Relaxed structures from a DFT study of Mn on Ru's site at the basal ⟨a⟩ edge dislocation in Ru (P63/mmc)

They can include metastable forms and reference structures, such as a clean host or a free molecule. Learned potentials proposed many of the starting structures, and made any amorphous part.

The defect in the dipole's cell (MnRu743), relaxed in PBEsol with the first 500 atoms held:
744
Lattice="41.8698 0 0 0.0729 25.5336 2.3305 0 0 9.3219" pbc="T T T"
Ru 9.901 5.577 0.554
Ru 15.733 1.311 0.733
Ru 7.262 1.406 0.698
Ru 10.095 1.443 0.69
Ru 12.938 1.419 0.696
Ru 16.022 5.474 0.738
Ru 13.245 5.621 0.669
Ru 26.88 0.746 0.822
Ru 29.653 0.678 0.839
Ru 24.102 0.865 0.804
Ru 21.319 1.009 0.784
Ru 18.534 1.159 0.763
Ru 26.981 4.971 0.786
Ru 24.264 5.072 0.781
Ru 21.541 5.201 0.775
Ru 18.815 5.339 0.767
Ru 8.628 3.496 1.405
Ru 11.547 3.532 1.365
Ru 31.076 15.544 1.428
Ru 28.512 15.559 1.446
Ru 20.036 3.173 1.536
Ru 17.249 3.324 1.504
Ru 14.428 3.473 1.461
Ru 25.691 7.139 1.548
Ru 28.376 7.061 1.546
Ru 28.44 11.312 1.517
Ru 25.809 11.398 1.529
Ru 23.187 11.537 1.545
Ru 25.926 15.669 1.498
Ru 23.345 15.846 1.531
Ru 28.304 2.821 1.577
Ru 25.554 2.906 1.566
Ru 22.799 3.031 1.552
Ru 23.013 7.254 1.551
Ru 20.35 7.39 1.56
Ru 17.712 7.539 1.58
Ru 15.136 7.723 1.636
Ru 20.576 11.691 1.563
Ru 17.971 11.848 1.583
Ru 15.368 11.998 1.605
Ru 7.533 12.089 1.621
Ru 10.146 12.115 1.636
Ru 12.755 12.094 1.623
Ru 20.738 16.004 1.55
Ru 18.112 16.15 1.561
Ru 4.835 16.262 1.568
Ru 7.493 16.35 1.574
Ru 15.468 16.273 1.569
Ru 10.153 16.38 1.577
Ru 12.812 16.356 1.575
Ru 12.62 7.874 1.74
Ru 10.159 7.818 1.769
Ru 11.422 5.6 2.842
Ru 8.68 5.588 2.918
Ru 28.592 17.646 2.932
Ru 31.086 17.719 2.886
Ru 33.555 17.657 2.933
Ru 8.665 1.425 3.028
Ru 11.523 1.447 3.008
Ru 14.332 1.374 3.049
Ru 28.467 13.443 3.032
Ru 26.085 17.808 3.018
Ru 36.075 17.835 3.034
Ru 25.491 0.802 3.143
Ru 22.711 0.936 3.125
Ru 19.927 1.083 3.104
Ru 17.135 1.235 3.081
Ru 28.34 4.937 3.118
Ru 25.622 5.018 3.114
Ru 22.904 5.135 3.109
Ru 20.179 5.269 3.102
Ru 17.424 5.408 3.087
Ru 14.637 5.551 3.055
Ru 28.409 9.181 3.082
Ru 25.753 9.265 3.088
Ru 23.11 9.389 3.096
Ru 20.483 9.535 3.108
Ru 17.877 9.694 3.126
Ru 25.853 13.541 3.052
Ru 23.251 13.691 3.074
Ru 20.646 13.848 3.094
Ru 18.035 14.002 3.112
Ru 15.413 14.139 3.127
Ru 7.516 14.218 3.138
Ru 12.781 14.225 3.141
Ru 10.149 14.255 3.145
Ru 23.505 17.998 3.076
Ru 38.666 18.003 3.083
Ru 20.871 18.149 3.099
Ru 41.309 18.143 3.099
Ru 2.106 18.274 3.105
Ru 18.208 18.285 3.106
Ru 4.784 18.389 3.108
Ru 15.529 18.399 3.109
Ru 7.47 18.469 3.11
Ru 10.157 18.503 3.111
Ru 12.845 18.476 3.11
Ru 23.964 22.217 3.147
Ru 21.185 22.365 3.122
Ru 1.918 22.499 3.104
Ru 18.419 22.509 3.104
Ru 4.67 22.621 3.091
Ru 15.664 22.633 3.09
Ru 7.418 22.709 3.08
Ru 10.166 22.745 3.076
Ru 12.916 22.717 3.08
Ru 28.269 0.706 3.165
Ru 15.295 9.866 3.158
Ru 7.577 9.971 3.202
Ru 10.145 9.992 3.228
Ru 12.716 9.982 3.209
Ru 26.804 22.048 3.212
Ru 35.439 22.073 3.187
Ru 29.651 22.044 3.258
Ru 32.563 22.01 3.283
Ru 10.095 3.496 3.707
Ru 12.965 3.523 3.729
Ru 15.847 3.402 3.819
Ru 7.219 3.535 3.766
Ru 29.798 15.538 3.765
Ru 32.359 15.541 3.765
Ru 27.219 15.601 3.803
Ru 24.638 15.758 3.849
Ru 6.004 24.78 3.836
Ru 14.339 24.794 3.835
Ru 8.776 24.852 3.818
Ru 11.563 24.857 3.816
Ru 26.929 2.857 3.902
Ru 24.178 2.965 3.89
Ru 21.42 3.101 3.875
Ru 18.645 3.248 3.851
Ru 27.032 7.095 3.877
Ru 24.351 7.192 3.88
Ru 21.679 7.32 3.885
Ru 19.028 7.463 3.896
Ru 16.419 7.627 3.931
Ru 27.124 11.348 3.852
Ru 24.496 11.463 3.868
Ru 21.881 11.614 3.884
Ru 19.273 11.769 3.903
Ru 16.671 11.926 3.925
Ru 14.065 12.057 3.946
Ru 22.046 15.927 3.871
Ru 19.427 16.079 3.886
Ru 3.511 16.205 3.895
Ru 16.792 16.215 3.895
Ru 6.163 16.311 3.901
Ru 14.141 16.321 3.902
Ru 8.823 16.374 3.906
Ru 11.482 16.376 3.906
Ru 25.163 20.055 3.914
Ru 37.018 20.067 3.911
Ru 22.414 20.2 3.89
Ru 39.795 20.197 3.889
Ru 0.649 20.329 3.881
Ru 19.677 20.339 3.882
Ru 3.369 20.455 3.876
Ru 16.955 20.466 3.876
Ru 6.086 20.557 3.871
Ru 8.803 20.618 3.868
Ru 11.521 20.618 3.868
Ru 14.239 20.567 3.871
Ru 25.485 24.225 3.919
Ru 22.684 24.381 3.895
Ru 19.899 24.53 3.872
Ru 17.116 24.674 3.852
Ru 13.884 7.835 4.021
Ru 8.841 12.116 3.961
Ru 11.449 12.112 3.962
Ru 34.244 19.921 3.964
Ru 28.156 19.956 4.011
Ru 28.278 24.123 3.964
Ru 31.118 24.094 3.968
Ru 8.9 7.882 4.086
Ru 11.399 7.853 4.086
Ru 30.942 19.965 4.109
Ru 10.269 5.571 5.209
Ru 29.826 17.681 5.232
Ru 32.326 17.655 5.23
Ru 13.051 5.58 5.301
Ru 27.34 17.704 5.299
Ru 34.816 17.721 5.333
Ru 21.319 1.009 5.445
Ru 18.533 1.158 5.423
Ru 15.732 1.314 5.398
Ru 7.263 1.408 5.362
Ru 10.099 1.441 5.35
Ru 12.938 1.415 5.354
Ru 26.981 4.971 5.446
Ru 24.264 5.072 5.442
Ru 21.542 5.2 5.436
Ru 18.805 5.34 5.428
Ru 16.055 5.485 5.403
Ru 27.08 9.217 5.416
Ru 24.429 9.324 5.422
Ru 21.794 9.461 5.431
Ru 19.177 9.613 5.447
Ru 29.773 13.424 5.356
Ru 27.157 13.481 5.372
Ru 24.552 13.614 5.393
Ru 21.949 13.77 5.415
Ru 19.341 13.926 5.434
Ru 24.804 17.913 5.388
Ru 37.364 17.922 5.394
Ru 22.193 18.076 5.422
Ru 39.986 18.074 5.423
Ru 0.77 18.21 5.434
Ru 19.542 18.219 5.433
Ru 3.444 18.335 5.437
Ru 16.87 18.346 5.438
Ru 6.126 18.435 5.439
Ru 14.188 18.442 5.44
Ru 8.813 18.493 5.441
Ru 11.502 18.498 5.441
Ru 0.54 22.431 5.442
Ru 19.799 22.439 5.442
Ru 3.295 22.563 5.428
Ru 17.041 22.574 5.428
Ru 6.044 22.671 5.416
Ru 8.793 22.734 5.408
Ru 11.54 22.739 5.406
Ru 14.29 22.681 5.415
Ru 26.879 0.745 5.482
Ru 29.655 0.68 5.501
Ru 24.102 0.865 5.465
Ru 16.585 9.782 5.469
Ru 14.003 9.938 5.516
Ru 16.725 14.076 5.45
Ru 6.198 14.183 5.463
Ru 8.833 14.246 5.474
Ru 14.098 14.19 5.466
Ru 11.465 14.251 5.474
Ru 25.371 22.137 5.498
Ru 36.843 22.145 5.501
Ru 22.573 22.291 5.466
Ru 8.864 9.995 5.552
Ru 11.425 9.997 5.553
Ru 28.251 22.013 5.587
Ru 31.119 22.04 5.611
Ru 33.997 21.997 5.553
Ru 8.654 3.524 6.037
Ru 11.563 3.492 6.06
Ru 14.411 3.491 6.104
Ru 31.078 15.544 6.089
Ru 28.507 15.555 6.109
Ru 10.173 24.868 6.145
Ru 28.303 2.821 6.237
Ru 25.555 2.905 6.227
Ru 22.8 3.03 6.213
Ru 20.034 3.174 6.195
Ru 17.253 3.323 6.17
Ru 25.691 7.139 6.209
Ru 28.375 7.061 6.207
Ru 23.013 7.254 6.212
Ru 20.35 7.39 6.219
Ru 17.717 7.541 6.242
Ru 28.44 11.312 6.177
Ru 25.809 11.4 6.19
Ru 23.187 11.538 6.206
Ru 20.576 11.691 6.224
Ru 17.971 11.849 6.244
Ru 25.928 15.674 6.16
Ru 23.345 15.846 6.192
Ru 20.739 16.005 6.21
Ru 18.112 16.15 6.222
Ru 4.835 16.262 6.229
Ru 7.493 16.349 6.235
Ru 15.468 16.273 6.23
Ru 10.152 16.38 6.238
Ru 12.812 16.356 6.235
Ru 23.795 20.131 6.23
Ru 38.414 20.13 6.224
Ru 21.04 20.27 6.215
Ru 41.158 20.264 6.215
Ru 2.01 20.394 6.209
Ru 18.316 20.404 6.209
Ru 4.727 20.509 6.204
Ru 15.597 20.52 6.204
Ru 7.445 20.594 6.2
Ru 10.162 20.626 6.198
Ru 12.879 20.6 6.2
Ru 24.083 24.305 6.236
Ru 21.291 24.456 6.213
Ru 18.507 24.604 6.193
Ru 4.617 24.726 6.174
Ru 15.727 24.736 6.174
Ru 7.388 24.823 6.159
Ru 12.949 24.831 6.153
Ru 15.139 7.734 6.302
Ru 15.369 11.998 6.266
Ru 7.533 12.088 6.28
Ru 10.145 12.115 6.297
Ru 12.755 12.094 6.286
Ru 26.579 19.988 6.261
Ru 35.618 19.996 6.271
Ru 29.694 24.09 6.309
Ru 32.552 24.109 6.29
Ru 26.886 24.164 6.268
Ru 10.139 7.82 6.431
Ru 12.633 7.89 6.387
Ru 32.526 19.946 6.404
Ru 29.79 19.934 6.478
Ru 8.727 5.606 7.514
Ru 31.066 17.72 7.548
Ru 11.46 5.591 7.553
Ru 33.562 17.645 7.607
Ru 28.604 17.662 7.579
Ru 17.135 1.237 7.741
Ru 8.673 1.441 7.674
Ru 11.529 1.432 7.689
Ru 14.325 1.382 7.705
Ru 14.614 5.551 7.693
Ru 28.409 9.181 7.743
Ru 25.753 9.266 7.749
Ru 28.466 13.443 7.695
Ru 25.854 13.541 7.713
Ru 23.251 13.691 7.735
Ru 26.087 17.817 7.684
Ru 36.074 17.832 7.694
Ru 23.509 18.001 7.739
Ru 38.669 18.001 7.742
Ru 7.418 22.709 7.742
Ru 10.167 22.744 7.737
Ru 12.915 22.716 7.74
Ru 28.265 0.705 7.822
Ru 25.493 0.8 7.807
Ru 22.712 0.935 7.785
Ru 19.926 1.083 7.765
Ru 28.34 4.937 7.779
Ru 25.622 5.018 7.775
Ru 22.904 5.135 7.77
Ru 20.178 5.269 7.763
Ru 17.427 5.41 7.752
Ru 23.109 9.389 7.757
Ru 20.483 9.535 7.768
Ru 17.878 9.694 7.788
Ru 15.296 9.871 7.82
Ru 20.646 13.849 7.755
Ru 18.035 14.002 7.772
Ru 15.413 14.14 7.789
Ru 7.516 14.219 7.8
Ru 12.781 14.225 7.801
Ru 10.149 14.255 7.806
Ru 20.871 18.149 7.758
Ru 41.309 18.143 7.761
Ru 2.105 18.275 7.767
Ru 18.207 18.285 7.767
Ru 4.785 18.389 7.769
Ru 15.53 18.399 7.77
Ru 7.469 18.47 7.771
Ru 10.158 18.503 7.772
Ru 12.845 18.476 7.771
Ru 23.968 22.215 7.813
Ru 21.182 22.366 7.782
Ru 1.919 22.499 7.765
Ru 18.419 22.508 7.765
Ru 4.671 22.622 7.751
Ru 15.664 22.633 7.752
Ru 7.572 9.978 7.861
Ru 10.147 9.992 7.889
Ru 12.711 9.979 7.872
Ru 32.588 22.04 7.914
Ru 26.789 22.065 7.855
Ru 35.429 22.061 7.863
Ru 29.669 22.006 7.952
Ru 7.233 3.523 8.403
Ru 10.09 3.501 8.373
Ru 12.978 3.547 8.415
Ru 29.799 15.545 8.422
Ru 32.359 15.534 8.429
Ru 21.419 3.101 8.536
Ru 18.647 3.249 8.515
Ru 15.836 3.402 8.469
Ru 27.032 7.094 8.539
Ru 24.351 7.193 8.541
Ru 21.679 7.32 8.545
Ru 27.124 11.346 8.514
Ru 24.496 11.464 8.529
Ru 21.881 11.613 8.545
Ru 27.218 15.601 8.463
Ru 24.641 15.761 8.508
Ru 22.045 15.927 8.533
Ru 19.428 16.078 8.547
Ru 39.789 20.197 8.549
Ru 0.649 20.33 8.542
Ru 19.678 20.338 8.543
Ru 3.37 20.455 8.537
Ru 16.956 20.466 8.537
Ru 6.086 20.557 8.532
Ru 8.803 20.615 8.529
Ru 11.521 20.622 8.529
Ru 14.238 20.566 8.532
Ru 19.899 24.531 8.533
Ru 17.116 24.675 8.513
Ru 6.003 24.781 8.498
Ru 8.778 24.85 8.479
Ru 14.338 24.793 8.495
Ru 11.565 24.858 8.479
Ru 26.929 2.857 8.563
Ru 24.178 2.964 8.551
Ru 19.03 7.463 8.559
Ru 16.42 7.631 8.595
Ru 19.273 11.769 8.564
Ru 16.671 11.928 8.587
Ru 8.841 12.112 8.62
Ru 11.449 12.118 8.625
Ru 14.064 12.053 8.607
Ru 3.511 16.204 8.556
Ru 16.792 16.216 8.557
Ru 6.163 16.312 8.562
Ru 14.141 16.32 8.564
Ru 8.823 16.373 8.567
Ru 11.483 16.377 8.567
Ru 27.972 19.916 8.646
Ru 34.109 19.956 8.64
Ru 25.195 20.064 8.578
Ru 37.046 20.061 8.569
Ru 22.405 20.2 8.551
Ru 28.279 24.119 8.621
Ru 31.122 24.092 8.628
Ru 25.484 24.228 8.584
Ru 22.684 24.38 8.554
Ru 13.888 7.837 8.66
Ru 8.905 7.877 8.739
Ru 11.405 7.865 8.753
Ru 31.312 19.96 8.766
Ru 29.821 17.669 9.887
Ru 32.321 17.66 9.899
Ru 29.773 13.418 10.015
Ru 27.158 13.485 10.033
Ru 27.336 17.702 9.981
Ru 34.813 17.72 9.978
Ru 24.803 17.91 10.046
Ru 27.08 9.218 10.076
Ru 24.429 9.323 10.083
Ru 21.794 9.461 10.093
Ru 19.177 9.613 10.107
Ru 16.581 9.779 10.133
Ru 24.551 13.611 10.053
Ru 21.949 13.771 10.076
Ru 19.341 13.926 10.095
Ru 16.725 14.075 10.112
Ru 6.198 14.181 10.124
Ru 8.833 14.248 10.134
Ru 11.465 14.249 10.136
Ru 14.098 14.192 10.126
Ru 37.364 17.924 10.055
Ru 22.192 18.076 10.081
Ru 39.985 18.074 10.086
Ru 0.77 18.21 10.094
Ru 19.542 18.219 10.095
Ru 3.444 18.335 10.098
Ru 16.87 18.346 10.099
Ru 6.126 18.434 10.101
Ru 14.188 18.444 10.101
Ru 8.813 18.495 10.102
Ru 11.502 18.497 10.102
Ru 22.571 22.291 10.124
Ru 0.54 22.431 10.102
Ru 19.8 22.439 10.104
Ru 3.295 22.563 10.089
Ru 17.041 22.575 10.089
Ru 6.044 22.671 10.077
Ru 8.793 22.735 10.068
Ru 11.541 22.739 10.069
Ru 14.289 22.68 10.076
Ru 14.004 9.938 10.177
Ru 8.863 10.001 10.21
Ru 11.424 9.991 10.218
Ru 28.238 21.991 10.223
Ru 33.982 22.011 10.238
Ru 25.381 22.137 10.17
Ru 36.852 22.145 10.153
Ru 31.124 22.035 10.268
Ru 4.617 24.724 10.837
Ru 15.725 24.739 10.833
Ru 7.392 24.823 10.816
Ru 12.953 24.833 10.817
Ru 10.167 24.869 10.807
Ru 26.602 19.988 10.945
Ru 35.639 19.993 10.914
Ru 23.791 20.129 10.887
Ru 38.411 20.131 10.888
Ru 21.041 20.27 10.877
Ru 41.159 20.264 10.876
Ru 2.01 20.394 10.87
Ru 18.316 20.404 10.87
Ru 4.728 20.509 10.865
Ru 15.597 20.52 10.865
Ru 7.445 20.593 10.861
Ru 10.162 20.626 10.859
Ru 12.88 20.6 10.861
Ru 26.892 24.157 10.934
Ru 24.082 24.303 10.898
Ru 21.292 24.456 10.874
Ru 18.506 24.604 10.854
Ru 29.687 24.105 10.951
Ru 32.544 24.093 10.967
Ru 29.75 19.946 11.086
Ru 32.478 19.928 11.131
Ru 4.47 1.298 0.74
Ru 4.171 5.471 0.749
Ru 7.102 5.578 0.681
Ru 32.441 0.684 0.839
Ru 35.216 0.753 0.82
Ru 37.989 0.871 0.802
Ru 40.767 1.01 0.784
Ru 1.675 1.151 0.764
Ru 29.699 4.915 0.788
Ru 32.418 4.92 0.788
Ru 35.137 4.978 0.786
Ru 37.852 5.081 0.778
Ru 40.567 5.206 0.773
Ru 1.426 5.336 0.769
Ru 0.188 3.172 1.536
Ru 2.961 3.312 1.514
Ru 5.787 3.47 1.456
Ru 31.064 7.032 1.546
Ru 33.754 7.065 1.547
Ru 36.441 7.144 1.547
Ru 31.073 11.28 1.512
Ru 33.707 11.315 1.518
Ru 36.34 11.403 1.531
Ru 38.963 11.538 1.545
Ru 33.651 15.554 1.456
Ru 36.231 15.684 1.505
Ru 38.817 15.848 1.534
Ru 31.052 2.791 1.58
Ru 33.803 2.826 1.576
Ru 36.55 2.913 1.566
Ru 39.3 3.036 1.552
Ru 39.115 7.258 1.551
Ru 41.776 7.389 1.556
Ru 2.55 7.53 1.576
Ru 5.148 7.698 1.622
Ru 41.576 11.685 1.562
Ru 2.315 11.836 1.581
Ru 4.92 11.983 1.603
Ru 41.429 15.999 1.55
Ru 2.19 16.139 1.561
Ru 7.661 7.888 1.708
Ru 5.597 5.536 3.048
Ru 31.078 13.42 3.021
Ru 33.69 13.445 3.038
Ru 36.602 0.808 3.144
Ru 39.377 0.941 3.124
Ru 0.285 1.081 3.105
Ru 3.07 1.224 3.084
Ru 5.875 1.366 3.051
Ru 31.059 4.91 3.12
Ru 33.777 4.941 3.117
Ru 36.495 5.027 3.114
Ru 39.209 5.141 3.108
Ru 0.058 5.271 3.103
Ru 2.802 5.402 3.094
Ru 31.07 9.156 3.08
Ru 33.73 9.185 3.083
Ru 36.389 9.267 3.089
Ru 39.031 9.391 3.096
Ru 41.659 9.529 3.107
Ru 2.402 9.681 3.124
Ru 36.302 13.546 3.054
Ru 38.906 13.691 3.077
Ru 41.514 13.843 3.095
Ru 2.259 13.99 3.111
Ru 4.883 14.127 3.126
Ru 38.25 22.219 3.148
Ru 41.029 22.363 3.12
Ru 31.046 0.668 3.172
Ru 33.831 0.712 3.159
Ru 4.99 9.848 3.152
Ru 4.372 3.387 3.818
Ru 29.757 11.285 3.844
Ru 32.389 11.289 3.844
Ru 34.942 15.606 3.812
Ru 29.679 2.798 3.911
Ru 32.427 2.801 3.909
Ru 35.177 2.865 3.902
Ru 37.925 2.974 3.893
Ru 40.676 3.105 3.879
Ru 1.571 3.243 3.858
Ru 29.72 7.038 3.877
Ru 32.41 7.041 3.877
Ru 35.097 7.098 3.877
Ru 37.79 7.199 3.896
Ru 40.436 7.322 3.9
Ru 1.232 7.457 3.893
Ru 3.855 7.61 3.923
Ru 35.025 11.348 3.855
Ru 37.653 11.467 3.871
Ru 40.27 11.61 3.886
Ru 1.01 11.759 3.901
Ru 3.617 11.913 3.923
Ru 6.224 12.043 3.942
Ru 37.52 15.769 3.852
Ru 40.12 15.924 3.873
Ru 0.872 16.069 3.887
Ru 36.747 24.237 3.92
Ru 39.541 24.383 3.893
Ru 0.45 24.525 3.874
Ru 3.228 24.664 3.855
Ru 6.407 7.809 3.983
Ru 33.954 24.125 3.957
Ru 40.766 1.01 5.445
Ru 1.675 1.153 5.426
Ru 4.47 1.296 5.399
Ru 29.7 4.918 5.45
Ru 32.42 4.918 5.449
Ru 35.138 4.98 5.446
Ru 40.547 5.225 5.447
Ru 1.419 5.338 5.428
Ru 4.196 5.466 5.408
Ru 6.972 5.611 5.357
Ru 29.739 9.16 5.411
Ru 32.401 9.16 5.412
Ru 35.062 9.219 5.415
Ru 37.728 9.303 5.434
Ru 40.334 9.437 5.44
Ru 1.096 9.601 5.444
Ru 32.381 13.418 5.357
Ru 34.998 13.488 5.376
Ru 37.605 13.615 5.396
Ru 40.209 13.768 5.417
Ru 0.95 13.916 5.434
Ru 3.569 14.061 5.449
Ru 32.443 0.683 5.499
Ru 35.216 0.755 5.481
Ru 37.991 0.872 5.463
Ru 37.87 5.102 5.451
Ru 3.699 9.76 5.466
Ru 6.279 9.924 5.505
Ru 39.644 22.291 5.46
Ru 5.776 3.46 6.131
Ru 33.646 15.561 6.115
Ru 31.054 2.792 6.241
Ru 33.802 2.827 6.238
Ru 36.553 2.915 6.226
Ru 39.3 3.041 6.214
Ru 0.184 3.174 6.198
Ru 2.965 3.314 6.171
Ru 31.066 7.032 6.207
Ru 33.756 7.065 6.208
Ru 36.46 7.146 6.212
Mn 39.114 7.261 6.211
Ru 41.756 7.388 6.221
Ru 2.549 7.529 6.235
Ru 31.073 11.28 6.172
Ru 33.708 11.315 6.179
Ru 36.342 11.4 6.191
Ru 38.963 11.533 6.206
Ru 41.575 11.684 6.222
Ru 2.314 11.836 6.241
Ru 36.231 15.68 6.166
Ru 38.817 15.847 6.194
Ru 41.429 15.998 6.212
Ru 2.19 16.139 6.222
Ru 38.146 24.31 6.235
Ru 40.93 24.455 6.213
Ru 1.839 24.596 6.195
Ru 5.144 7.696 6.281
Ru 4.919 11.983 6.263
Ru 35.342 24.167 6.268
Ru 7.668 7.877 6.381
Ru 3.072 1.224 7.744
Ru 5.871 1.363 7.714
Ru 39.208 5.162 7.747
Ru 5.576 5.539 7.727
Ru 31.069 9.156 7.741
Ru 33.73 9.184 7.744
Ru 36.387 9.269 7.749
Ru 39.031 9.368 7.737
Ru 31.076 13.42 7.682
Ru 33.689 13.444 7.696
Ru 36.302 13.545 7.715
Ru 38.906 13.691 7.736
Ru 31.051 0.667 7.833
Ru 33.826 0.712 7.824
Ru 36.603 0.811 7.802
Ru 39.378 0.94 7.784
Ru 0.284 1.082 7.765
Ru 31.059 4.91 7.78
Ru 33.777 4.942 7.779
Ru 36.494 5.026 7.773
Ru 0.058 5.271 7.763
Ru 2.804 5.402 7.752
Ru 41.66 9.53 7.767
Ru 2.402 9.681 7.784
Ru 4.99 9.846 7.813
Ru 41.514 13.841 7.756
Ru 2.259 13.989 7.772
Ru 4.883 14.127 7.787
Ru 38.254 22.221 7.804
Ru 41.027 22.362 7.781
Ru 37.926 2.974 8.548
Ru 40.674 3.105 8.535
Ru 1.574 3.243 8.516
Ru 4.364 3.387 8.487
Ru 29.72 7.039 8.537
Ru 32.409 7.04 8.537
Ru 35.098 7.1 8.54
Ru 37.785 7.198 8.52
Ru 40.442 7.322 8.525
Ru 29.757 11.287 8.504
Ru 32.389 11.287 8.505
Ru 35.024 11.351 8.515
Ru 37.655 11.465 8.527
Ru 40.269 11.611 8.543
Ru 34.94 15.608 8.472
Ru 37.522 15.766 8.513
Ru 40.12 15.925 8.534
Ru 0.873 16.069 8.548
Ru 0.45 24.525 8.534
Ru 3.228 24.664 8.515
Ru 29.679 2.798 8.57
Ru 32.427 2.8 8.571
Ru 35.176 2.864 8.563
Ru 1.233 7.458 8.555
Ru 3.855 7.607 8.583
Ru 1.011 11.76 8.563
Ru 3.617 11.912 8.582
Ru 6.223 12.046 8.604
Ru 33.956 24.128 8.621
Ru 36.747 24.235 8.578
Ru 39.541 24.384 8.555
Ru 6.41 7.811 8.659
Ru 32.381 13.422 10.019
Ru 34.999 13.484 10.036
Ru 29.739 9.159 10.072
Ru 32.4 9.162 10.072
Ru 35.06 9.22 10.078
Ru 37.712 9.325 10.081
Ru 40.346 9.458 10.09
Ru 1.099 9.604 10.106
Ru 3.699 9.763 10.126
Ru 37.604 13.617 10.056
Ru 40.209 13.768 10.077
Ru 0.95 13.916 10.095
Ru 3.569 14.062 10.11
Ru 39.641 22.291 10.124
Ru 6.282 9.923 10.167
Ru 35.346 24.17 10.926
Ru 38.144 24.311 10.896
Ru 40.931 24.454 10.874
Ru 1.839 24.595 10.855
